Relaxed point defects in MgSiO3 (C2/c)

Each is one defect in a periodic cell, named by the atoms that it adds and removes. Nearby atoms may have rearranged, and its site needn't be the most stable one. Unless it was free, the lattice is the bulk crystal's, which may come from another functional.

One interstitial H atom (HMg4O12Si4, net moment 1 μB), relaxed in r2SCAN with the lattice free:
21
Lattice="-1.1229 -0.0142 4.895 6.956 -4.3885 -9.773 13.9437 0.0905 -19.5647" pbc="T T T"
Si 16.66 -3.515 -23.055
O 18.24 -3.477 -22.667
O 15.784 -3.744 -21.625
O 14.961 -2.221 -18.872
Mg 13.695 -0.735 -18.311
Mg 13.176 -2.312 -15.848
O 11.848 -0.719 -15.3
O 11.497 -3.841 -15.014
Si 10.667 -3.571 -13.594
O 11.312 -2.311 -12.841
H 10.158 -1.161 -12.487
O 8.464 -2.005 -11.528
Si 9.163 -0.71 -10.895
O 8.288 -0.373 -9.483
O 7.966 -3.534 -9.044
Mg 6.657 -1.981 -8.524
Mg 6.109 -3.527 -6.069
O 4.837 -2.031 -5.504
O 3.979 -0.477 -2.791
O 1.561 -0.772 -1.729
Si 3.142 -0.771 -1.364
